Relaxed surfaces of SbAlO4 (P21212)

Miller indices refer to the conventional cell with roughly a = 4.4 Å, b = 4.9 Å, c = 5.5 Å. A slab's termination, or an adsorbate's site, needn't be the most stable one. Unless it was free, the lattice is the bulk crystal's, which may come from another functional.

A (011) slab (6 Al, 24 O and 6 Sb atoms), relaxed in r2SCAN+rVV10:
36
Lattice="4.448 0 0 0 7.3624 0 0 0 24.8959" pbc="T T F"
O 1.641 7.252 6.996
O 3.291 4.411 7.661
O 0.937 2.645 7.809
Al 2.366 5.849 7.906
Sb 2.08 1.187 8.322
O 3.412 7.094 8.698
O 1.017 5.456 9.019
Sb 4.414 3.778 9.094
O 3.218 2.258 9.523
O 1.184 0.73 9.966
Al 4.441 6.681 10.128
O 3.409 5.023 10.387
O 1.135 3.291 10.702
Al 2.18 1.614 11.286
O 3.381 0.202 11.433
O 0.99 6.103 11.653
Sb 2.175 4.529 11.838
O 3.208 2.883 12.194
O 0.984 1.376 12.701
Sb 4.399 7.092 13.058
O 3.214 5.518 13.243
O 1.157 4.056 13.463
Al 4.404 2.644 13.609
O 3.359 0.968 14.194
O 1.185 6.598 14.509
Al 2.217 4.94 14.768
O 3.408 3.528 14.93
O 0.994 2.001 15.373
Sb 2.19 0.48 15.802
O 3.241 6.165 15.877
O 1.188 4.527 16.198
Sb 4.304 3.071 16.574
Al 0.142 5.772 16.99
O 3.161 1.614 17.086
O 1.067 7.21 17.235
O 3.865 4.369 17.9

A (101) slab (6 Al, 24 O and 6 Sb atoms), relaxed in r2SCAN+rVV10:
36
Lattice="4.9442 0 0 0 7.0388 0 0 0 23.6027" pbc="T T F"
O 3.919 0.446 7.199
O 0.899 4.033 7.155
O 1.676 1.401 7.855
O 3.392 4.984 7.918
Sb 2.395 3.275 7.972
Al 2.575 6.631 8.017
Sb 4.929 0.914 8.746
O 4.131 2.744 8.71
O 0.919 6.198 8.674
Al 0.039 4.546 8.83
O 3.291 0.138 9.629
O 1.57 3.7 9.655
O 4.053 4.699 10.547
O 0.781 1.224 10.578
Al 2.468 3.864 11.265
Sb 2.45 0.482 11.372
O 3.344 2.235 11.4
O 1.673 5.703 11.362
O 0.872 3.422 12.203
Sb 4.922 5.174 12.231
O 4.145 6.993 12.24
Al 4.94 1.793 12.338
O 3.253 4.432 13.025
O 1.58 0.958 13.055
O 4.042 1.957 13.948
O 0.819 5.519 13.973
Al 2.511 1.111 14.773
O 1.659 2.913 14.893
Sb 2.457 4.743 14.857
O 3.391 6.498 14.929
Sb 4.867 2.382 15.63
Al 0.103 6.064 15.586
O 0.92 0.673 15.685
O 4.148 4.255 15.748
O 3.371 1.624 16.448
O 1.447 5.211 16.404

A (032) slab (16 Al, 64 O and 16 Sb atoms), relaxed in r2SCAN+rVV10:
96
Lattice="4.448 0 0 0 19.1212 0 0 0 27.0464" pbc="T T F"
O 1.614 2.188 7.108
O 3.234 18.358 7.277
Al 2.319 0.646 7.752
O 0.946 4.762 8.38
O 1.676 9.435 8.415
Sb 2.089 3.247 8.629
O 3.305 6.511 8.56
O 0.946 0.038 8.742
O 3.392 1.724 8.739
O 3.416 15.857 8.657
Sb 4.23 17.536 8.72
Al 2.39 7.895 9.056
O 0.89 11.935 9.695
Sb 4.432 5.646 9.86
O 3.152 13.587 9.944
O 1.272 16.815 9.918
O 3.244 4.061 9.998
Sb 2.114 10.479 9.954
Al 4.423 1.13 10.102
O 1.042 7.297 10.079
O 3.437 8.962 10.061
Al 2.435 15.175 10.126
O 3.357 18.615 10.106
O 1.194 2.495 10.164
Sb 4.422 12.878 11.16
O 0.991 14.588 11.276
O 1.164 4.868 11.35
O 3.435 6.625 11.353
Al 0.02 8.31 11.391
O 3.24 11.267 11.37
O 3.286 16.207 11.377
Sb 2.154 17.811 11.44
O 0.971 0.248 11.475
O 3.381 1.724 11.544
O 1.213 9.708 11.481
Al 2.184 3.134 11.644
Al 0.002 15.546 12.645
Sb 2.203 5.887 12.699
O 1.143 12.109 12.65
O 3.433 13.872 12.683
O 3.231 4.203 12.759
O 1.016 7.46 12.788
O 3.406 8.923 12.839
Al 2.214 10.342 12.922
O 1.151 17.006 12.878
O 0.992 2.634 12.98
O 3.219 18.499 12.978
Sb 4.405 0.958 13.068
Sb 2.181 13.105 13.979
Al 4.438 3.721 14.125
O 3.216 11.429 14.067
O 0.995 14.685 14.068
O 1.182 5.14 14.207
O 3.375 16.178 14.168
O 3.24 6.603 14.259
Sb 4.427 8.176 14.348
O 1.007 9.86 14.288
O 1.209 0.191 14.364
O 3.367 1.954 14.396
Al 2.226 17.638 14.402
Al 4.408 10.929 15.403
O 1.157 12.338 15.502
O 3.437 4.355 15.565
O 3.195 13.815 15.571
Sb 4.378 15.373 15.607
O 1.016 2.796 15.676
Al 2.244 5.753 15.656
O 1.211 7.438 15.693
O 3.388 9.195 15.696
O 1.061 16.977 15.669
O 3.215 18.596 15.771
Sb 2.198 1.185 15.886
O 3.419 11.568 16.882
Al 2.199 12.933 16.945
O 1.133 14.569 16.94
Al 0.211 18.009 16.92
O 1.213 5.101 16.985
O 3.266 6.766 16.967
O 1.02 10.002 17.048
O 0.928 0.476 17.102
Sb 4.338 3.583 17.093
O 3.496 16.369 17.129
Sb 2.208 8.417 17.186
O 3.114 2.128 17.352
Al 0.166 6.168 17.991
O 1.168 12.338 18.308
O 3.17 14.024 18.304
Sb 2.006 15.648 18.326
Sb 4.313 10.816 18.417
O 1.192 17.327 18.389
O 1.081 7.551 18.486
O 3.9 4.628 18.632
O 3.17 9.301 18.667
Al 0.095 13.417 19.295
O 1.01 14.826 19.769
O 3.838 11.875 19.938

A (021) slab (10 Al, 40 O and 10 Sb atoms), relaxed in r2SCAN+rVV10:
60
Lattice="4.448 0 0 0 11.9785 0 0 0 26.5602" pbc="T T F"
O 3.245 10.542 7.268
O 1.638 1.523 7.429
Al 2.336 11.899 7.896
O 3.437 7.901 8.364
Sb 4.247 9.567 8.607
O 0.963 11.174 8.809
O 3.408 0.874 8.997
O 0.89 3.887 8.956
Sb 2.111 2.415 9.058
O 3.157 5.5 9.392
Al 2.449 7.066 9.745
O 1.289 8.713 9.721
O 3.376 10.479 10.108
Al 4.441 0.136 10.278
O 1.212 1.475 10.492
O 3.251 3.029 10.545
Sb 4.429 4.667 10.526
O 1.002 6.348 10.824
O 3.299 7.946 11.107
Sb 2.172 9.537 11.342
O 0.987 11.079 11.549
O 3.395 0.554 11.783
O 1.159 3.732 11.916
Al 2.209 1.956 12.011
O 3.447 5.48 12.145
Al 0.018 7.156 12.293
O 1.167 8.58 12.685
O 3.235 10.051 12.952
Sb 4.42 11.613 13.205
O 1.004 1.315 13.3
O 3.228 2.9 13.26
Sb 2.196 4.58 13.355
O 1.011 6.142 13.609
O 3.391 7.613 13.876
Al 2.242 9.037 14.267
O 1.223 10.713 14.415
Al 4.433 2.259 14.549
O 3.383 0.483 14.644
O 1.171 3.661 14.777
O 3.211 5.114 15.011
Sb 4.396 6.656 15.218
O 1.075 8.247 15.453
O 3.226 9.845 15.736
O 1.027 1.185 16.015
Sb 2.205 11.526 16.035
O 3.436 2.74 16.068
Al 2.217 4.078 16.282
O 1.152 5.714 16.452
O 3.513 7.48 16.839
Al 0.225 9.127 16.815
O 0.933 10.694 17.168
Sb 4.335 1.799 17.502
O 3.114 0.327 17.604
O 1.184 3.34 17.563
O 3.187 5.019 17.751
Sb 2.023 6.626 17.954
O 1.213 8.292 18.196
Al 0.112 4.294 18.664
O 3.862 2.692 19.131
O 1.021 5.651 19.292
